Relaxed structures from a DFT study of interstitial H in amorphous In-Ga-Zn oxide (In:Ga:Zn = 3:2:1)

They can include metastable forms and reference structures, such as a clean host or a free molecule. Learned potentials proposed many of the starting structures, and made any amorphous part.

A periodic cell (Ga24HIn36O102Zn12, charge +1), relaxed in r2SCAN:
175
Lattice="13.0718 0 0 0 13.0718 0 0 0 13.0718" pbc="T T T"
O 6.128 2.219 0.018
In 1.245 6.471 0
In 2.191 12.848 0.195
O 8.996 1.547 0.348
O 3.554 2.614 0.322
O 9.499 6.669 0.336
In 12.598 2.689 0.429
O 10.992 3.921 0.376
O 4.428 12.977 0.374
Ga 11.097 5.745 0.515
Ga 5.966 8.89 0.46
O 2.314 10.651 0.491
Zn 9.735 8.56 0.6
O 7.824 9.205 0.659
Zn 9.168 3.442 0.768
O 6.551 6.18 0.875
H 3.098 10.628 1.07
O 11.74 0.929 1.247
Ga 4.822 1.558 1.183
Ga 2.346 3.699 1.238
Ga 1.011 9.357 1.197
O 3.031 5.492 1.292
Ga 5.548 11.806 1.359
O 7.292 12.312 1.412
O 1.009 7.594 1.722
O 12.69 10.566 1.672
O 1.938 0.18 2.221
O 0.593 3.243 2.182
O 11.579 5.99 2.262
O 5.658 8.806 2.287
O 8.611 4.013 2.531
O 9.837 9.026 2.541
O 4.287 11.175 2.485
In 7.169 5.488 2.748
O 5.122 1.099 2.927
O 3.023 3.366 2.992
In 7.671 9.085 3.04
O 1.998 9.75 2.964
Ga 11.439 0.664 3.053
O 10.305 12.304 3.053
Zn 8.324 12.684 3.075
Ga 4.042 9.282 3.204
In 11.232 10.384 3.249
In 1.156 11.661 3.328
In 12.591 4.609 3.486
In 3.4 5.557 3.491
O 8.311 7.014 3.472
O 11.046 2.425 3.615
In 1.476 1.875 3.669
O 5.469 4.856 3.706
In 10.497 7.17 3.68
O 3.343 7.609 3.664
Ga 9.257 2.88 3.794
O 8.173 1.39 3.902
In 1.171 7.878 3.855
O 7.618 11.063 3.879
O 12.999 0.474 4.055
O 1.259 5.748 4.14
O 12.162 8.508 4.094
In 4.263 12.384 4.193
In 4.569 2.69 4.294
O 12.64 11.123 4.63
O 3.114 1.233 4.839
O 11.242 5.457 4.847
O 4.449 10.083 4.82
O 0.298 3.237 5.084
O 7.28 8.85 5.173
O 2.36 11.705 5.154
O 3.522 4.528 5.452
Zn 8.021 7.159 5.633
Ga 7.865 10.596 5.645
O 9.458 3.116 5.665
In 11.517 2.443 5.842
O 9.899 7.537 5.841
In 7.601 1.678 5.884
O 5.84 2.867 5.92
Zn 12.617 9.552 5.875
Zn 2.786 9.877 5.879
Ga 12.704 12.582 5.915
In 1.507 4.762 6.046
In 5.518 5.115 6.009
O 1.338 8.611 5.995
Zn 5.518 9.038 6.033
O 11.063 0.404 6.131
O 7.551 5.401 6.083
O 9.616 10.457 6.194
O 4.955 12.799 6.157
O 5.095 7.162 6.28
Ga 11.346 6.41 6.44
O 7.868 12.677 6.352
In 2.844 0.085 6.663
O 0.818 0.686 6.758
O 13.037 5.73 7.098
O 11.938 8.192 7.195
O 12.515 11.161 7.155
In 8.776 4.36 7.341
O 6.678 10.458 7.259
In 9.84 12.229 7.269
Ga 6.259 12.263 7.302
O 3.905 9.251 7.466
In 9.978 8.862 7.62
O 8.043 2.446 7.787
O 10.416 5.536 7.835
O 11.939 2.697 7.942
O 2.011 3.961 7.911
Ga 4.215 7.298 7.87
In 0.733 7.653 7.911
O 3.138 1.498 8.196
In 0.918 2.169 8.247
O 4.9 5.26 8.15
O 8.121 8.111 8.314
In 4.01 3.358 8.362
O 2.538 6.761 8.368
O 2.938 11.966 8.492
O 6.54 0.041 8.897
Ga 3.694 10.348 8.917
O 10.338 10.63 8.86
Ga 12.159 11.114 8.942
O 9.376 0.218 8.993
In 11.954 4.766 9.028
Ga 6.997 1.812 9.138
O 8.091 4.994 9.346
In 6.744 9.301 9.281
In 10.825 1.548 9.537
O 5.72 3.057 9.52
O 5.231 7.666 9.452
O 12.209 12.871 9.551
O 0.069 6.571 9.697
Zn 8.896 6.856 9.67
Ga 2.993 0.309 9.76
In 1.906 5.375 9.849
In 6.132 5.698 9.843
O 10.445 7.944 9.839
O 5.27 10.687 9.842
O 12.987 9.783 9.889
Zn 8.074 12.261 9.949
O 10.446 3.559 10.014
O 1.338 1.204 10.1
O 0.402 3.757 10.086
O 2.741 9.301 10.071
O 3.047 3.567 10.481
Zn 9.84 9.679 10.58
O 4.46 0.911 10.721
O 8.023 2.108 10.7
Ga 8.776 3.825 10.657
O 8.054 10.409 10.67
Zn 3.794 7.987 10.908
O 7.473 6.988 11.075
In 12.206 8.016 11.06
Ga 13.034 0.319 11.162
Ga 1.531 2.87 11.32
In 1.464 10.371 11.266
O 2.789 12.086 11.273
In 5.053 12.098 11.422
In 4.805 2.862 11.497
O 11.476 1.32 11.634
O 5.404 4.869 11.589
O 2.725 6.4 11.555
O 7.161 12.754 11.67
O 0.207 11.883 12.197
O 8.359 4.384 12.324
O 10.847 9.318 12.264
Ga 7.534 1.345 12.363
O 12.328 6.382 12.408
O 0.755 8.766 12.422
O 1.005 1.459 12.524
Ga 7.886 6.142 12.638
O 4.734 7.983 12.6
O 1.184 4.1 12.811
In 8.025 11.148 12.827
O 10.024 11.879 12.781
O 5.713 10.663 12.923
Ga 10.472 0.543 13.038
Zn 11.746 10.9 13.014
In 4.564 5.98 13.052

A periodic cell (Ga24HIn36O102Zn12, charge +1), relaxed in HSE06:
175
Lattice="13.0718 0 0 0 13.0718 0 0 0 13.0718" pbc="T T T"
O 6.111 2.216 0.004
In 4.594 5.978 0.004
In 1.249 6.492 0.007
In 2.167 12.85 0.194
O 8.991 1.552 0.313
O 3.551 2.619 0.326
O 9.515 6.661 0.322
O 11.016 3.925 0.372
O 4.412 12.977 0.382
In 12.609 2.691 0.461
Ga 11.118 5.748 0.504
Ga 5.969 8.917 0.461
O 2.316 10.668 0.513
Zn 9.725 8.557 0.586
O 7.824 9.228 0.65
Zn 9.189 3.438 0.765
O 6.573 6.121 0.886
H 3.08 10.66 1.111
O 11.717 0.946 1.242
Ga 4.814 1.558 1.176
Ga 2.356 3.711 1.243
Ga 1.013 9.369 1.197
O 3.061 5.49 1.297
Ga 5.539 11.813 1.359
O 7.286 12.291 1.426
O 1.027 7.606 1.717
O 12.685 10.56 1.666
O 1.909 0.167 2.215
O 0.593 3.248 2.199
O 11.593 5.989 2.252
O 5.671 8.825 2.285
O 8.614 3.989 2.539
O 9.845 9.014 2.542
O 4.299 11.186 2.506
In 7.182 5.463 2.761
O 5.101 1.11 2.92
Ga 11.448 0.643 3.048
O 3.016 3.37 2.996
In 7.681 9.07 3.042
O 1.998 9.756 2.969
O 10.324 12.281 3.051
Zn 8.338 12.657 3.087
Ga 4.049 9.283 3.208
In 11.248 10.37 3.233
In 1.163 11.656 3.345
In 12.611 4.632 3.489
In 3.413 5.561 3.496
O 8.323 6.999 3.46
O 11.039 2.383 3.634
O 3.345 7.606 3.635
In 1.467 1.867 3.664
O 5.473 4.88 3.713
In 10.512 7.174 3.665
Ga 9.262 2.857 3.8
In 1.185 7.876 3.844
O 8.18 1.373 3.911
O 7.656 11.025 3.893
O 13.003 0.466 4.056
O 1.273 5.749 4.14
O 12.175 8.505 4.078
In 4.247 12.397 4.193
In 4.553 2.689 4.286
O 12.639 11.118 4.624
O 3.103 1.234 4.83
O 11.252 5.482 4.82
O 4.441 10.066 4.826
O 0.282 3.233 5.073
O 7.266 8.82 5.168
O 2.369 11.71 5.159
O 3.519 4.528 5.446
Zn 8.043 7.137 5.609
O 9.471 3.107 5.671
Ga 7.859 10.551 5.654
In 11.518 2.411 5.838
O 9.907 7.541 5.845
In 7.591 1.687 5.872
O 5.853 2.873 5.861
Zn 12.637 9.537 5.867
Zn 2.788 9.872 5.891
Ga 12.72 12.558 5.93
In 1.507 4.727 6.029
In 5.508 5.105 6.021
O 1.35 8.584 5.978
Zn 5.502 9.005 6.024
O 7.535 5.4 6.107
O 4.946 12.799 6.142
O 11.086 0.377 6.171
O 9.595 10.453 6.23
O 5.061 7.141 6.298
O 7.862 12.701 6.349
Ga 11.342 6.402 6.427
In 2.855 0.093 6.666
O 0.834 0.678 6.75
O 13.044 5.714 7.063
O 11.945 8.176 7.188
O 6.667 10.468 7.242
O 12.608 11.131 7.158
In 8.768 4.357 7.338
In 9.805 12.236 7.268
Ga 6.259 12.273 7.28
O 3.896 9.249 7.49
In 9.996 8.859 7.632
O 7.998 2.466 7.769
O 10.433 5.492 7.803
O 11.96 2.676 7.936
O 1.983 3.947 7.902
Ga 4.21 7.295 7.896
In 0.734 7.594 7.86
O 3.137 1.508 8.198
In 0.924 2.149 8.234
O 4.898 5.251 8.166
O 8.132 8.156 8.34
In 3.961 3.385 8.417
O 2.535 6.766 8.413
O 2.958 11.981 8.496
O 10.369 10.64 8.838
O 6.533 0.055 8.871
Ga 3.697 10.359 8.931
Ga 12.182 11.118 8.926
O 9.381 0.219 8.99
In 11.954 4.742 9.007
Ga 6.964 1.828 9.121
O 8.088 5.001 9.342
In 6.742 9.331 9.275
In 10.838 1.53 9.521
O 5.681 3.051 9.528
O 5.245 7.668 9.46
O 12.23 12.876 9.534
O 0.043 6.574 9.667
Zn 8.873 6.889 9.695
Ga 2.987 0.32 9.763
O 10.446 7.955 9.834
O 5.277 10.706 9.845
In 1.87 5.405 9.888
In 6.131 5.696 9.854
O 12.977 9.812 9.927
O 10.437 3.534 9.975
Zn 8.049 12.29 9.951
O 1.333 1.227 10.101
O 0.394 3.797 10.106
O 2.772 9.338 10.119
O 3.025 3.588 10.496
Ga 8.777 3.817 10.633
Zn 9.851 9.706 10.564
O 4.446 0.913 10.733
O 7.992 2.118 10.678
O 8.058 10.43 10.663
Zn 3.805 7.99 10.927
In 12.207 8.028 11.046
O 7.468 6.957 11.095
Ga 13.032 0.325 11.155
Ga 1.507 2.888 11.326
In 1.456 10.382 11.274
O 2.774 12.101 11.282
In 5.034 12.106 11.43
In 4.784 2.867 11.503
O 11.463 1.299 11.61
O 5.373 4.873 11.584
O 2.706 6.419 11.57
O 7.142 12.764 11.679
O 0.208 11.901 12.2
Ga 7.522 1.363 12.343
O 8.385 4.368 12.307
O 10.844 9.32 12.253
O 12.345 6.409 12.408
O 0.751 8.789 12.428
O 0.988 1.473 12.522
Ga 7.901 6.113 12.648
O 4.769 7.965 12.611
O 1.182 4.107 12.834
In 8.021 11.168 12.826
O 10.016 11.884 12.79
O 5.7 10.676 12.922
Ga 10.467 0.549 13.022
Zn 11.745 10.899 13.003

A periodic cell (Ga24HIn36O102Zn12, charge -1), relaxed in r2SCAN:
175
Lattice="13.0718 0 0 0 13.0718 0 0 0 13.0718" pbc="T T T"
O 3.575 2.791 0.149
O 8.983 1.536 0.295
In 2.232 12.709 0.269
O 4.445 0.042 0.432
In 12.6 2.637 0.426
O 9.441 6.656 0.355
Ga 5.9 8.944 0.444
O 2.245 10.598 0.351
O 10.986 3.886 0.465
Ga 11.046 5.722 0.515
Zn 9.678 8.547 0.649
O 7.768 9.221 0.678
Zn 9.162 3.405 0.837
O 6.534 6.041 0.847
Ga 4.885 1.797 0.97
Ga 2.325 3.705 1.19
Ga 1.062 9.426 1.155
O 11.711 0.884 1.253
O 2.993 5.504 1.256
Ga 5.435 11.841 1.381
O 7.225 12.254 1.53
O 12.615 10.485 1.579
O 1.013 7.656 1.687
O 1.872 0.257 2.231
O 0.571 3.282 2.166
O 11.514 6.046 2.248
O 5.606 8.858 2.262
H 5.439 1.981 2.383
O 8.55 3.909 2.601
O 9.756 9.118 2.59
In 7.161 5.439 2.748
O 4.315 11.282 2.665
O 3.032 3.339 2.936
O 2.014 9.773 2.985
Ga 11.393 0.659 3.068
In 7.592 9.125 3.074
Ga 3.962 9.311 3.143
O 10.251 12.283 3.1
In 11.313 10.422 3.216
Zn 8.25 12.693 3.177
In 3.364 5.551 3.438
O 8.261 7.021 3.446
In 1.439 11.732 3.45
In 12.522 4.637 3.452
O 11.035 2.438 3.56
O 3.32 7.603 3.598
In 1.396 1.938 3.674
O 5.461 4.823 3.731
In 10.466 7.244 3.688
In 1.148 7.888 3.817
Ga 9.272 2.879 3.945
O 12.929 0.548 4.117
O 8.339 1.326 4.147
O 1.206 5.77 4.072
O 12.143 8.573 4.079
O 7.241 11.194 4.06
O 5.624 0.835 4.322
In 4.437 2.622 4.379
O 12.787 11.154 4.589
In 4.944 11.945 4.564
O 11.31 5.629 4.824
O 4.511 9.868 4.846
O 2.853 1.495 5.062
O 0.252 3.323 5.063
O 7.349 8.872 5.176
O 2.586 11.648 5.205
O 3.443 4.686 5.402
Zn 8.023 7.127 5.61
O 9.753 3.368 5.666
In 7.044 1.335 5.799
In 11.597 2.388 5.835
O 9.87 7.565 5.847
Ga 7.825 10.642 5.757
Zn 12.635 9.558 5.852
Zn 2.806 9.802 5.91
Ga 12.668 12.57 5.909
In 1.451 4.84 6.021
In 5.467 5.172 5.957
O 7.519 5.368 6.039
O 1.321 8.582 5.999
O 11.026 0.387 6.123
Zn 5.607 8.979 6.136
O 5.457 2.965 6.231
O 9.609 10.497 6.184
O 5.08 7.176 6.304
Ga 11.323 6.436 6.473
In 2.809 0.066 6.647
O 4.889 12.496 6.625
O 7.724 12.495 6.563
O 0.757 0.634 6.812
O 12.418 11.129 7.12
O 13.01 5.746 7.154
O 11.912 8.204 7.186
In 8.764 4.266 7.25
In 9.802 12.268 7.288
O 6.716 10.243 7.374
O 7.944 2.311 7.476
O 3.875 9.236 7.502
In 9.96 8.898 7.599
O 2.093 3.969 7.827
Ga 6.172 11.977 7.782
O 11.986 2.683 7.938
O 10.361 5.56 7.865
Ga 4.186 7.282 7.894
In 4.139 3.266 7.995
In 0.677 7.758 8.035
O 3.108 1.468 8.199
In 0.984 2.198 8.238
O 4.838 5.313 8.152
O 8.154 8.041 8.308
O 2.497 6.841 8.422
O 2.736 11.925 8.536
Ga 3.646 10.385 8.905
O 10.328 10.614 8.906
Ga 12.183 11.063 8.936
O 9.434 0.254 9.027
Ga 7.094 1.82 9.014
In 11.982 4.771 8.996
O 6.677 0.04 9.095
O 5.757 3.033 9.336
O 8.1 4.878 9.262
In 6.773 9.196 9.357
In 10.933 1.55 9.521
Zn 9.005 6.718 9.514
O 5.246 7.672 9.461
O 12.225 12.821 9.542
O 5.333 10.867 9.605
In 6.173 5.683 9.75
O 0.082 6.525 9.729
O 0.03 9.669 9.735
Ga 2.945 0.285 9.76
In 1.961 5.304 9.772
O 10.465 7.909 9.831
O 10.518 3.562 10.02
O 0.431 3.717 10.025
Zn 8.223 12.244 10.046
O 1.313 1.199 10.108
O 2.876 9.359 10.183
O 3.008 3.538 10.424
O 4.463 0.904 10.635
O 8.112 2.123 10.574
Ga 8.847 3.833 10.641
Zn 9.79 9.593 10.592
O 8.019 10.368 10.708
Zn 3.781 7.907 10.912
O 7.566 6.909 10.982
In 12.191 7.967 11.06
Ga 13.058 0.281 11.163
Ga 1.543 2.832 11.327
In 4.803 2.897 11.253
O 2.827 12.112 11.292
In 1.51 10.334 11.352
In 5.077 12.146 11.378
O 5.437 4.888 11.486
O 2.74 6.338 11.547
O 11.499 1.305 11.637
O 7.204 12.743 11.723
O 0.095 11.783 12.073
Ga 7.585 1.396 12.219
O 8.425 4.35 12.317
O 0.722 8.631 12.337
O 10.78 9.255 12.271
O 12.28 6.313 12.402
O 4.823 7.907 12.548
O 1.029 1.384 12.551
Ga 7.861 6.095 12.597
O 6.15 2.296 12.782
O 1.127 4.059 12.783
O 9.986 11.868 12.759
O 5.653 10.721 12.914
In 7.997 11.175 12.92
Ga 10.469 0.524 13.022
In 4.549 5.896 13
In 1.209 6.51 13.032
Zn 11.696 10.844 12.967

A periodic cell (Ga24HIn36O102Zn12, charge -1), relaxed in HSE06:
175
Lattice="13.0718 0 0 0 13.0718 0 0 0 13.0718" pbc="T T T"
O 3.562 2.784 0.149
O 8.975 1.545 0.269
O 9.456 6.656 0.35
In 2.192 12.699 0.272
O 4.419 0.037 0.447
Ga 5.909 8.965 0.449
O 2.237 10.597 0.356
In 12.603 2.65 0.454
O 11.004 3.902 0.467
Ga 11.068 5.736 0.499
Zn 9.675 8.554 0.631
O 7.773 9.252 0.674
Zn 9.179 3.404 0.836
O 6.556 6.007 0.846
Ga 4.87 1.792 0.965
Ga 1.061 9.418 1.148
Ga 2.341 3.719 1.195
O 11.689 0.908 1.256
O 3.047 5.495 1.267
Ga 5.43 11.851 1.382
O 7.218 12.256 1.528
O 12.605 10.452 1.571
O 1.045 7.648 1.678
O 1.834 0.223 2.236
O 0.572 3.285 2.18
O 11.539 6.057 2.233
O 5.624 8.865 2.265
H 5.43 1.972 2.382
O 8.552 3.899 2.609
O 9.763 9.109 2.595
In 7.176 5.433 2.748
O 4.335 11.276 2.677
O 3.031 3.329 2.941
O 2.023 9.768 2.987
Ga 11.393 0.642 3.07
In 7.604 9.121 3.079
Ga 3.975 9.309 3.149
O 10.265 12.261 3.105
In 11.327 10.408 3.208
Zn 8.259 12.676 3.18
In 12.545 4.665 3.448
In 3.392 5.556 3.435
O 8.276 7.013 3.438
In 1.445 11.71 3.47
O 11.012 2.398 3.582
O 3.33 7.601 3.586
In 1.377 1.918 3.661
O 5.478 4.867 3.74
In 10.482 7.251 3.668
In 1.167 7.878 3.798
Ga 9.264 2.863 3.955
O 12.917 0.545 4.132
O 8.31 1.324 4.149
O 1.224 5.766 4.072
O 12.16 8.566 4.067
O 7.264 11.17 4.057
O 5.588 0.84 4.337
In 4.398 2.614 4.402
O 12.785 11.151 4.589
In 4.924 11.947 4.568
O 11.295 5.631 4.792
O 4.511 9.871 4.85
O 0.229 3.313 5.04
O 2.816 1.493 5.062
O 7.348 8.858 5.172
O 2.585 11.646 5.217
O 3.452 4.677 5.385
Zn 8.05 7.115 5.587
O 9.751 3.348 5.677
In 7.022 1.335 5.788
In 11.59 2.368 5.83
O 9.886 7.574 5.848
Ga 7.82 10.624 5.758
Zn 12.655 9.547 5.852
Zn 2.815 9.795 5.927
Ga 12.672 12.555 5.93
In 1.465 4.77 5.987
In 5.473 5.173 5.957
O 1.337 8.552 5.971
O 7.518 5.37 6.055
Zn 5.604 8.959 6.122
O 11.037 0.371 6.164
O 5.432 2.972 6.225
O 9.592 10.498 6.213
O 5.065 7.165 6.314
Ga 11.306 6.416 6.449
O 7.707 12.498 6.547
O 4.875 12.499 6.616
In 2.802 0.068 6.655
O 0.761 0.624 6.827
O 13.018 5.705 7.088
O 12.483 11.107 7.137
In 8.758 4.259 7.248
O 11.931 8.178 7.182
In 9.765 12.276 7.286
O 6.692 10.251 7.361
O 7.9 2.321 7.462
O 3.863 9.229 7.525
In 9.986 8.897 7.609
O 2.091 3.952 7.813
O 10.382 5.522 7.836
Ga 6.163 11.986 7.76
O 12.008 2.672 7.932
Ga 4.205 7.277 7.915
In 0.703 7.606 7.899
In 4.134 3.274 7.992
O 3.109 1.473 8.2
In 0.993 2.188 8.245
O 4.864 5.308 8.156
O 8.17 8.088 8.33
O 2.521 6.817 8.442
O 2.757 11.935 8.545
Ga 3.641 10.384 8.924
O 10.334 10.631 8.882
Ga 12.178 11.093 8.942
O 9.436 0.258 9.022
Ga 7.068 1.823 9.005
In 11.982 4.748 8.978
O 6.674 0.042 9.07
O 5.726 3.019 9.338
O 8.102 4.885 9.256
In 6.769 9.227 9.345
In 10.94 1.54 9.509
Zn 8.984 6.754 9.543
O 5.265 7.678 9.47
O 5.329 10.868 9.618
O 12.23 12.848 9.551
O 0.076 6.524 9.674
Ga 2.942 0.292 9.768
In 1.953 5.314 9.8
In 6.175 5.681 9.763
O 10.476 7.921 9.816
O 13.039 9.777 9.88
O 10.507 3.543 9.983
O 0.431 3.744 10.033
Zn 8.204 12.261 10.046
O 1.317 1.216 10.119
O 2.877 9.385 10.218
O 2.992 3.554 10.442
O 4.46 0.898 10.643
O 8.083 2.131 10.56
Ga 8.845 3.825 10.62
Zn 9.803 9.615 10.578
O 8.022 10.378 10.698
Zn 3.786 7.929 10.933
O 7.567 6.879 10.997
In 12.211 7.994 11.025
Ga 13.055 0.307 11.174
Ga 1.53 2.858 11.344
In 4.783 2.896 11.252
O 2.816 12.125 11.306
In 1.494 10.353 11.371
In 5.054 12.145 11.391
O 5.412 4.886 11.479
O 11.485 1.31 11.628
O 2.733 6.354 11.556
O 7.187 12.751 11.725
O 0.125 11.85 12.14
Ga 7.569 1.407 12.208
O 8.45 4.34 12.302
O 0.726 8.631 12.341
O 10.783 9.267 12.259
O 12.285 6.339 12.375
O 1.012 1.425 12.557
Ga 7.883 6.073 12.605
O 4.854 7.903 12.559
O 6.128 2.291 12.771
O 1.128 4.089 12.809
O 9.98 11.883 12.77
O 5.645 10.732 12.918
In 7.994 11.2 12.92
Ga 10.465 0.539 13.013
In 4.574 5.904 13.005
In 1.204 6.526 13.018
Zn 11.702 10.853 12.953

A periodic cell (Ga24HIn36O102Zn12, charge +1), relaxed in r2SCAN:
175
Lattice="13.0718 0 0 0 13.0718 0 0 0 13.0718" pbc="T T T"
In 2.236 12.648 0.075
O 9.014 1.527 0.349
O 3.623 2.736 0.291
O 2.266 10.577 0.281
O 4.42 13.016 0.318
In 12.618 2.642 0.421
O 9.467 6.669 0.355
Ga 5.911 8.911 0.419
O 11.005 3.895 0.494
Ga 11.063 5.728 0.546
Zn 9.699 8.556 0.664
O 7.777 9.19 0.688
Zn 9.162 3.43 0.763
O 6.519 6.159 0.855
Ga 4.862 1.624 1.103
Ga 2.325 3.72 1.205
O 2.938 5.544 1.245
Ga 1.069 9.473 1.159
O 11.751 0.885 1.251
Ga 5.467 11.811 1.312
O 7.255 12.227 1.464
O 12.66 10.586 1.62
O 0.983 7.715 1.717
O 2.162 0.215 2.194
O 0.532 3.291 2.209
O 5.591 8.84 2.243
O 11.529 6.092 2.278
H 3.11 0.241 2.439
O 8.569 3.983 2.522
O 9.754 9.125 2.605
O 4.321 11.266 2.588
In 7.139 5.466 2.725
O 5.048 1.165 2.836
O 2.977 3.443 2.962
In 7.582 9.079 3.024
O 2.012 9.825 2.972
Ga 11.444 0.648 3.063
Ga 3.948 9.294 3.113
O 10.268 12.298 3.125
Zn 8.276 12.685 3.086
In 11.305 10.421 3.229
In 12.537 4.696 3.478
In 3.341 5.582 3.472
O 8.253 7.021 3.456
In 1.381 11.744 3.499
O 11.001 2.387 3.624
O 3.275 7.625 3.611
O 5.428 4.856 3.676
In 10.439 7.232 3.713
In 1.393 2.104 3.825
Ga 9.208 2.844 3.781
In 1.125 7.938 3.843
O 0.03 0.48 3.928
O 8.098 1.375 3.916
O 1.189 5.814 4.145
O 12.118 8.575 4.111
O 7.176 11.285 4.062
In 4.557 2.686 4.22
In 5.019 11.87 4.415
O 12.758 11.168 4.649
O 4.516 9.851 4.81
O 11.193 5.505 4.859
O 2.996 1.52 4.955
O 0.203 3.354 5.144
O 7.348 8.915 5.137
O 2.666 11.685 5.165
O 3.463 4.656 5.439
O 9.393 3.133 5.642
Zn 7.997 7.165 5.609
Ga 7.852 10.664 5.705
In 11.436 2.518 5.848
In 7.528 1.652 5.897
O 5.796 2.888 5.889
O 9.865 7.556 5.858
Zn 12.581 9.587 5.894
Zn 2.831 9.831 5.906
Ga 12.693 12.619 5.912
O 11.068 0.458 6.025
In 5.484 5.099 5.975
O 1.303 8.675 6.028
In 1.484 4.899 6.093
O 7.517 5.417 6.066
Zn 5.607 8.963 6.12
O 9.606 10.479 6.169
O 5.15 12.92 6.182
O 5.117 7.135 6.298
In 2.96 0.153 6.543
Ga 11.328 6.437 6.466
O 7.935 12.684 6.454
O 0.864 0.625 6.73
O 12.243 11.235 7.144
O 12.996 5.784 7.152
O 11.903 8.226 7.201
In 8.735 4.366 7.314
O 6.661 10.454 7.263
In 9.964 12.231 7.262
Ga 6.337 12.266 7.428
O 3.941 9.218 7.464
In 9.943 8.888 7.619
O 8.021 2.441 7.772
O 10.384 5.524 7.834
O 11.93 2.675 7.933
O 1.991 3.953 7.889
Ga 4.176 7.26 7.863
O 4.863 5.25 8.138
In 0.684 7.802 8.058
O 3.148 1.495 8.155
In 0.923 2.147 8.191
In 3.997 3.351 8.339
O 2.474 6.751 8.319
O 8.099 8.107 8.307
O 3.067 11.976 8.372
Ga 3.706 10.343 8.898
O 10.301 10.596 8.926
O 6.575 0.031 9.009
O 9.424 0.211 8.982
In 11.961 4.761 9.01
Ga 12.135 11.071 8.977
Ga 7.017 1.82 9.153
O 8.076 4.975 9.331
O 5.207 7.624 9.445
In 6.736 9.223 9.375
O 5.732 3.067 9.493
O 12.208 12.851 9.518
In 10.845 1.56 9.551
Zn 8.897 6.812 9.624
Ga 3.01 0.283 9.686
O 0.049 6.543 9.729
O 13.056 9.662 9.715
In 1.881 5.346 9.83
In 6.117 5.674 9.82
O 10.43 7.901 9.846
O 5.286 10.652 9.827
O 10.472 3.57 10.032
O 2.729 9.253 9.993
Zn 8.18 12.232 9.982
O 1.344 1.182 10.056
O 0.397 3.714 10.065
O 3.04 3.55 10.446
Zn 9.801 9.608 10.614
O 4.451 0.922 10.685
O 8.079 2.111 10.681
Ga 8.798 3.841 10.65
O 8.037 10.381 10.712
Zn 3.762 7.952 10.88
O 7.472 6.996 11.044
Ga 13.053 0.282 11.126
In 12.154 7.938 11.088
O 2.828 12.029 11.124
Ga 1.538 2.798 11.288
In 1.492 10.272 11.282
In 5.09 12.116 11.352
In 4.802 2.873 11.454
O 2.704 6.37 11.54
O 11.511 1.313 11.641
O 5.411 4.872 11.575
O 7.2 12.747 11.68
O 0.126 11.778 12.036
Ga 7.577 1.347 12.328
O 8.383 4.399 12.315
O 0.687 8.644 12.345
O 10.801 9.265 12.288
O 12.312 6.291 12.432
O 1.061 1.323 12.523
O 4.737 7.955 12.547
Ga 7.861 6.152 12.623
O 1.157 3.976 12.78
O 10.007 11.866 12.773
O 5.702 10.681 12.884
In 8.011 11.136 12.855
Ga 10.491 0.521 13.032
O 6.171 2.236 13.013
In 4.523 5.957 13.029
Zn 11.723 10.861 12.978
In 1.223 6.572 13.07
